Relaxed structures from a DFT study of these cases:
- Zn (P63/mmc)
- pseudomorphic Zn on Ag(111)

They can include metastable forms and reference structures, such as a clean host or a free molecule. Learned potentials proposed many of the starting structures, and made any amorphous part.

Whole layers (Ag8Zn), relaxed in r2SCAN+rVV10 with the first 2 atoms held:
9
Lattice="2.8829 0 0 1.4414 2.4966 0 0 0 38.5" pbc="T T F"
Ag 1.441 0.832 2
Ag 2.883 1.664 4.354
Ag 0 0 6.705
Ag 1.441 0.832 9.066
Ag 2.883 1.664 11.419
Ag 0 0 13.783
Ag 1.441 0.832 16.143
Ag 2.883 1.665 18.503
Zn 0 0 20.731

Whole layers (Ag8Zn), relaxed in r2SCAN+rVV10 with the first 2 atoms held:
9
Lattice="2.8829 0 0 1.4414 2.4966 0 0 0 38.5" pbc="T T F"
Ag 1.441 0.832 2
Ag 2.883 1.664 4.354
Ag 0 0 6.705
Ag 1.441 0.833 9.067
Ag 2.883 1.665 11.419
Ag 2.883 0.001 13.784
Ag 1.441 0.833 16.142
Ag 2.883 1.666 18.505
Zn 1.441 0.835 20.736

Whole layers (Ag8Zn), relaxed in PBEsol with the first 2 atoms held:
9
Lattice="2.8668 0 0 1.4334 2.4827 0 0 0 38.2848" pbc="T T F"
Ag 1.433 0.828 1.989
Ag 2.867 1.655 4.33
Ag 2.867 0.001 6.665
Ag 1.433 0.83 9.014
Ag 2.866 1.659 11.354
Ag 2.866 0.004 13.704
Ag 1.433 0.832 16.049
Ag 2.866 1.66 18.397
Zn 1.433 0.832 20.614

Whole layers (Ag8Zn), relaxed in rev-vdW-DF2 with the first 2 atoms held:
9
Lattice="2.9051 0 0 1.4526 2.5159 0 0 0 38.7976" pbc="T T F"
Ag 1.453 0.839 2.015
Ag 2.905 1.677 4.388
Ag 1.453 2.515 6.757
Ag 1.453 0.837 9.137
Ag 2.905 1.675 11.509
Ag 1.453 2.513 13.893
Ag 1.453 0.835 16.27
Ag 2.905 1.673 18.651
Zn 1.453 0.834 20.926

Whole layers (Ag8Zn), relaxed in RPBE with the first 2 atoms held:
9
Lattice="2.9775 0 0 1.4888 2.5786 0 0 0 39.7643" pbc="T T F"
Ag 1.489 0.86 2.066
Ag 2.978 1.719 4.497
Ag 1.489 2.578 6.921
Ag 1.489 0.858 9.362
Ag 2.978 1.717 11.79
Ag 1.489 2.577 14.235
Ag 1.489 0.857 16.672
Ag 2.977 1.716 19.11
Zn 1.488 0.857 21.428

Whole layers (Ag8Zn2), relaxed in r2SCAN+rVV10 with the first 2 atoms held:
10
Lattice="2.8829 0 0 1.4414 2.4966 0 0 0 38.5" pbc="T T F"
Ag 1.441 0.832 2
Ag 2.883 1.664 4.354
Ag 1.44 2.494 6.706
Ag 1.438 0.828 9.061
Ag 2.879 1.658 11.417
Ag 1.436 2.488 13.774
Ag 1.436 0.822 16.127
Ag 2.877 1.653 18.48
Zn 1.436 0.821 20.635
Zn 2.877 1.653 22.737

Whole layers (Ag8Zn2), relaxed in r2SCAN+rVV10 with the first 2 atoms held:
10
Lattice="2.8829 0 0 1.4414 2.4966 0 0 0 38.5" pbc="T T F"
Ag 1.441 0.832 2
Ag 2.883 1.664 4.354
Ag 2.882 0.001 6.705
Ag 1.439 0.835 9.061
Ag 2.879 1.668 11.415
Ag 2.878 0.004 13.773
Ag 1.436 0.837 16.125
Ag 2.876 1.669 18.484
Zn 1.435 0.837 20.656
Zn 2.876 0.005 22.772

Whole layers (Ag8Zn2), relaxed in PBEsol with the first 2 atoms held:
10
Lattice="2.8668 0 0 1.4334 2.4827 0 0 0 38.2848" pbc="T T F"
Ag 1.433 0.828 1.989
Ag 2.867 1.655 4.33
Ag 0.001 0.002 6.666
Ag 1.436 0.832 9.009
Ag 2.871 1.662 11.351
Ag 0.005 0.008 13.695
Ag 1.439 0.837 16.032
Ag 2.872 1.665 18.375
Zn 1.439 0.837 20.523
Zn 2.872 1.664 22.633

Whole layers (Ag8Zn2), relaxed in rev-vdW-DF2 with the first 2 atoms held:
10
Lattice="2.9051 0 0 1.4526 2.5159 0 0 0 38.7976" pbc="T T F"
Ag 1.453 0.839 2.015
Ag 2.905 1.677 4.388
Ag 2.908 0.006 6.757
Ag 1.457 0.85 9.13
Ag 2.912 1.693 11.503
Ag 2.914 0.02 13.88
Ag 1.462 0.861 16.25
Ag 2.915 1.702 18.623
Zn 1.463 0.863 20.808
Zn 2.915 1.702 22.99

Whole layers (Ag8Zn2), relaxed in RPBE with the first 2 atoms held:
10
Lattice="2.9775 0 0 1.4888 2.5786 0 0 0 39.7643" pbc="T T F"
Ag 1.489 0.86 2.066
Ag 2.978 1.719 4.497
Ag 4.463 2.575 6.922
Ag 1.483 0.852 9.352
Ag 2.969 1.709 11.783
Ag 4.456 2.566 14.221
Ag 1.477 0.846 16.651
Ag 2.965 1.705 19.082
Zn 1.477 0.846 21.306
Zn 2.966 1.706 23.527

Whole layers (Ag8Zn3), relaxed in r2SCAN+rVV10 with the first 2 atoms held:
11
Lattice="2.8829 0 0 1.4414 2.4966 0 0 0 38.5" pbc="T T F"
Ag 1.441 0.832 2
Ag 2.883 1.664 4.354
Ag 0.001 0.001 6.706
Ag 1.443 0.835 9.059
Ag 2.886 1.669 11.414
Ag 0.003 0.005 13.768
Ag 1.446 0.838 16.122
Ag 2.887 1.67 18.485
Zn 1.446 0.838 20.636
Zn 2.888 1.67 22.728
Zn 0.005 0.005 24.871

Whole layers (Ag8Zn3), relaxed in r2SCAN+rVV10 with the first 2 atoms held:
11
Lattice="2.8829 0 0 1.4414 2.4966 0 0 0 38.5" pbc="T T F"
Ag 1.441 0.832 2
Ag 2.883 1.664 4.354
Ag 2.88 0 6.708
Ag 1.436 0.832 9.062
Ag 2.875 1.664 11.42
Ag 4.314 2.496 13.775
Ag 1.43 0.831 16.131
Ag 2.87 1.662 18.494
Zn 1.428 0.83 20.646
Zn 2.87 1.663 22.729
Zn 1.428 0.831 24.859

Whole layers (Ag8Zn3), relaxed in PBEsol with the first 2 atoms held:
11
Lattice="2.8668 0 0 1.4334 2.4827 0 0 0 38.2848" pbc="T T F"
Ag 1.433 0.828 1.989
Ag 2.867 1.655 4.33
Ag 0.002 0 6.667
Ag 1.438 0.828 9.007
Ag 2.873 1.655 11.35
Ag 1.441 2.482 13.69
Ag 1.442 0.827 16.031
Ag 2.876 1.654 18.383
Zn 1.443 0.826 20.529
Zn 2.876 1.654 22.622
Zn 1.443 0.826 24.759

Whole layers (Ag8Zn3), relaxed in rev-vdW-DF2 with the first 2 atoms held:
11
Lattice="2.9051 0 0 1.4526 2.5159 0 0 0 38.7976" pbc="T T F"
Ag 1.453 0.839 2.015
Ag 2.905 1.677 4.388
Ag 0.001 0 6.756
Ag 1.454 0.839 9.127
Ag 2.907 1.678 11.5
Ag 0.002 0.001 13.873
Ag 1.454 0.84 16.243
Ag 2.905 1.679 18.625
Zn 1.45 0.84 20.804
Zn 2.9 1.678 22.937
Zn 1.445 0.84 25.132

Whole layers (Ag8Zn3), relaxed in RPBE with the first 2 atoms held:
11
Lattice="2.9775 0 0 1.4888 2.5786 0 0 0 39.7643" pbc="T T F"
Ag 1.489 0.86 2.066
Ag 2.978 1.719 4.497
Ag 4.458 2.576 6.922
Ag 1.474 0.854 9.35
Ag 2.956 1.712 11.782
Ag 4.441 2.57 14.216
Ag 1.461 0.85 16.646
Ag 2.95 1.709 19.086
Zn 1.463 0.85 21.304
Zn 2.953 1.71 23.479
Zn 1.465 0.851 25.709

Whole layers (Ag8Zn), relaxed in r2SCAN+rVV10 with the first 2 atoms held:
9
Lattice="2.8829 0 0 1.4414 2.4966 0 0 0 38.5" pbc="T T F"
Ag 1.441 0.832 2
Ag 2.883 1.664 4.354
Ag 0.003 0.002 6.704
Ag 1.447 0.836 9.064
Ag 2.891 1.669 11.416
Ag 0.01 0.006 13.78
Ag 1.453 0.839 16.143
Zn 2.895 1.671 18.292
Ag 0.012 0.007 20.443

Whole layers (Ag8Zn), relaxed in r2SCAN+rVV10 with the first 2 atoms held:
9
Lattice="2.8829 0 0 1.4414 2.4966 0 0 0 38.5" pbc="T T F"
Ag 1.441 0.832 2
Ag 2.883 1.664 4.354
Ag 2.884 0.004 6.703
Ag 1.443 0.84 9.063
Ag 2.885 1.676 11.414
Ag 2.886 0.015 13.778
Ag 1.445 0.849 16.137
Zn 2.886 1.682 18.29
Ag 1.445 0.85 20.448

Whole layers (Ag8Zn), relaxed in PBEsol with the first 2 atoms held:
9
Lattice="2.8668 0 0 1.4334 2.4827 0 0 0 38.2848" pbc="T T F"
Ag 1.433 0.828 1.989
Ag 2.867 1.655 4.33
Ag 4.299 2.482 6.664
Ag 1.431 0.826 9.011
Ag 2.863 1.653 11.35
Ag 4.295 2.48 13.7
Ag 1.428 0.824 16.051
Zn 2.861 1.652 18.191
Ag 4.294 2.479 20.331

Whole layers (Ag8Zn), relaxed in rev-vdW-DF2 with the first 2 atoms held:
9
Lattice="2.9051 0 0 1.4526 2.5159 0 0 0 38.7976" pbc="T T F"
Ag 1.453 0.839 2.015
Ag 2.905 1.677 4.388
Ag 4.355 2.514 6.755
Ag 1.447 0.835 9.133
Ag 2.897 1.673 11.503
Ag 4.348 2.51 13.885
Ag 1.441 0.832 16.265
Zn 2.893 1.67 18.44
Ag 4.345 2.509 20.623

Whole layers (Ag8Zn), relaxed in RPBE with the first 2 atoms held:
9
Lattice="2.9775 0 0 1.4888 2.5786 0 0 0 39.7643" pbc="T T F"
Ag 1.489 0.86 2.066
Ag 2.978 1.719 4.497
Ag 0 0 6.92
Ag 1.49 0.86 9.357
Ag 2.979 1.72 11.783
Ag 0.002 0.001 14.227
Ag 1.49 0.861 16.666
Zn 2.979 1.72 18.881
Ag 0.002 0.001 21.105
